Relaxed structures from a DFT study of P on Rh's site at the coherent twin boundary on (111) in Rh (Fm-3m)

They can include metastable forms and reference structures, such as a clean host or a free molecule. Learned potentials proposed many of the starting structures, and made any amorphous part.

A guest at one site (PRh191), relaxed in r2SCAN:
192
Lattice="8.0634 -4.6554 0 0 9.3109 0 0 0 35.1183" pbc="T T T"
Rh 6.734 -2.352 -0.002
Rh 4.032 -2.328 -0.002
P 0 0 -0.002
Rh 2.66 0 -0.002
Rh 5.376 0 -0.002
Rh 1.33 2.303 -0.002
Rh 4.032 2.328 -0.002
Rh 6.734 2.352 -0.002
Rh 0 4.655 -0.002
Rh 2.688 4.655 -0.002
Rh 5.404 4.655 -0.002
Rh 1.33 7.007 -0.002
Rh 5.372 -3.102 2.193
Rh 1.332 -0.769 2.175
Rh 4.033 -0.78 2.188
Rh 6.723 -0.773 2.188
Rh 0 1.538 2.175
Rh 2.691 1.554 2.193
Rh 5.372 1.553 2.188
Rh 1.341 3.882 2.188
Rh 4.031 3.875 2.188
Rh 6.731 3.886 2.175
Rh 0 6.204 2.193
Rh 2.692 6.209 2.188
Rh 6.722 -3.881 4.387
Rh 2.689 -1.552 4.39
Rh 5.38 -1.553 4.386
Rh 1.342 0.775 4.387
Rh 4.029 0.772 4.386
Rh 6.718 0.78 4.386
Rh 0 3.105 4.39
Rh 2.683 3.103 4.386
Rh 5.375 3.103 4.39
Rh 1.345 5.436 4.386
Rh 4.035 5.428 4.386
Rh 0 7.762 4.387
Rh 4.029 -2.326 6.569
Rh 6.719 -2.328 6.576
Rh 0 0 6.572
Rh 2.688 0.001 6.576
Rh 5.376 0 6.575
Rh 1.345 2.327 6.576
Rh 4.034 2.329 6.569
Rh 6.72 2.327 6.576
Rh 0 4.653 6.569
Rh 2.688 4.655 6.575
Rh 5.375 4.656 6.576
Rh 1.343 6.983 6.576
Rh 5.375 -3.103 8.772
Rh 1.343 -0.776 8.774
Rh 4.031 -0.776 8.776
Rh 6.72 -0.777 8.776
Rh 0 1.551 8.774
Rh 2.688 1.552 8.772
Rh 5.376 1.552 8.776
Rh 1.344 3.879 8.776
Rh 4.032 3.88 8.776
Rh 6.72 3.88 8.774
Rh 0 6.207 8.772
Rh 2.687 6.208 8.776
Rh 4.032 -2.328 10.976
Rh 6.72 -2.328 10.976
Rh 0 0 10.975
Rh 2.688 0 10.976
Rh 5.376 0 10.975
Rh 1.344 2.328 10.976
Rh 4.032 2.328 10.976
Rh 6.719 2.328 10.976
Rh 0 4.655 10.976
Rh 2.688 4.655 10.975
Rh 5.375 4.655 10.976
Rh 1.344 6.983 10.976
Rh 6.719 -3.879 13.164
Rh 2.688 -1.552 13.164
Rh 5.376 -1.552 13.164
Rh 1.344 0.776 13.164
Rh 4.032 0.776 13.164
Rh 6.719 0.776 13.164
Rh 0 3.103 13.164
Rh 2.688 3.104 13.164
Rh 5.376 3.104 13.164
Rh 1.344 5.431 13.164
Rh 4.032 5.431 13.164
Rh 0 7.759 13.164
Rh 5.376 -3.104 15.361
Rh 1.344 -0.776 15.361
Rh 4.032 -0.776 15.361
Rh 6.72 -0.776 15.361
Rh 0 1.552 15.361
Rh 2.687 1.552 15.361
Rh 5.375 1.552 15.361
Rh 1.344 3.88 15.361
Rh 4.032 3.879 15.361
Rh 6.719 3.88 15.361
Rh 0 6.208 15.361
Rh 2.688 6.207 15.361
Rh 4.032 -2.328 17.557
Rh 6.72 -2.328 17.557
Rh 0 0 17.557
Rh 2.688 0 17.557
Rh 5.376 0 17.557
Rh 1.344 2.328 17.557
Rh 4.032 2.328 17.557
Rh 6.72 2.328 17.557
Rh 0 4.655 17.557
Rh 2.688 4.655 17.557
Rh 5.376 4.655 17.557
Rh 1.344 6.983 17.557
Rh 6.719 -3.88 19.753
Rh 2.687 -1.552 19.753
Rh 5.375 -1.552 19.753
Rh 1.344 0.776 19.753
Rh 4.032 0.776 19.753
Rh 6.72 0.776 19.753
Rh 0 3.103 19.753
Rh 2.688 3.104 19.753
Rh 5.376 3.104 19.753
Rh 1.344 5.431 19.753
Rh 4.032 5.432 19.753
Rh 0 7.759 19.753
Rh 5.376 -3.104 21.95
Rh 2.688 1.552 21.95
Rh 0 6.207 21.95
Rh 1.344 -0.776 21.95
Rh 4.032 -0.776 21.95
Rh 6.719 -0.776 21.95
Rh 0 1.552 21.95
Rh 5.376 1.552 21.95
Rh 1.344 3.88 21.95
Rh 4.032 3.88 21.95
Rh 6.719 3.879 21.95
Rh 2.688 6.207 21.95
Rh 4.032 -2.328 24.138
Rh 6.719 -2.328 24.138
Rh 0 0 24.138
Rh 2.688 0 24.138
Rh 5.376 0 24.139
Rh 1.344 2.328 24.138
Rh 4.032 2.328 24.138
Rh 6.72 2.328 24.138
Rh 0 4.656 24.138
Rh 2.688 4.655 24.139
Rh 5.375 4.656 24.138
Rh 1.344 6.983 24.138
Rh 6.72 -3.88 26.34
Rh 2.688 -1.552 26.341
Rh 5.376 -1.552 26.338
Rh 1.343 0.776 26.34
Rh 4.031 0.776 26.338
Rh 6.72 0.777 26.338
Rh 0 3.104 26.341
Rh 2.687 3.103 26.338
Rh 5.375 3.103 26.341
Rh 1.344 5.432 26.338
Rh 4.032 5.431 26.338
Rh 0 7.76 26.34
Rh 4.034 -2.329 28.545
Rh 6.72 -2.327 28.538
Rh 0 0 28.542
Rh 2.688 -0.001 28.538
Rh 5.376 0 28.539
Rh 1.343 2.328 28.538
Rh 4.029 2.326 28.545
Rh 6.719 2.328 28.538
Rh 0 4.658 28.545
Rh 2.688 4.655 28.539
Rh 5.375 4.654 28.538
Rh 1.345 6.983 28.538
Rh 5.375 -3.103 30.724
Rh 1.342 -0.775 30.727
Rh 4.029 -0.772 30.728
Rh 6.718 -0.78 30.728
Rh 0 1.549 30.727
Rh 2.689 1.552 30.724
Rh 5.38 1.553 30.728
Rh 1.345 3.875 30.728
Rh 4.035 3.883 30.728
Rh 6.722 3.881 30.727
Rh 0 6.206 30.724
Rh 2.683 6.208 30.728
Rh 6.731 -3.886 32.938
Rh 2.691 -1.554 32.921
Rh 5.372 -1.553 32.925
Rh 1.332 0.769 32.938
Rh 4.033 0.78 32.925
Rh 6.723 0.773 32.925
Rh 0 3.107 32.921
Rh 2.692 3.102 32.925
Rh 5.372 3.102 32.921
Rh 1.341 5.429 32.925
Rh 4.031 5.435 32.925
Rh 0 7.773 32.938
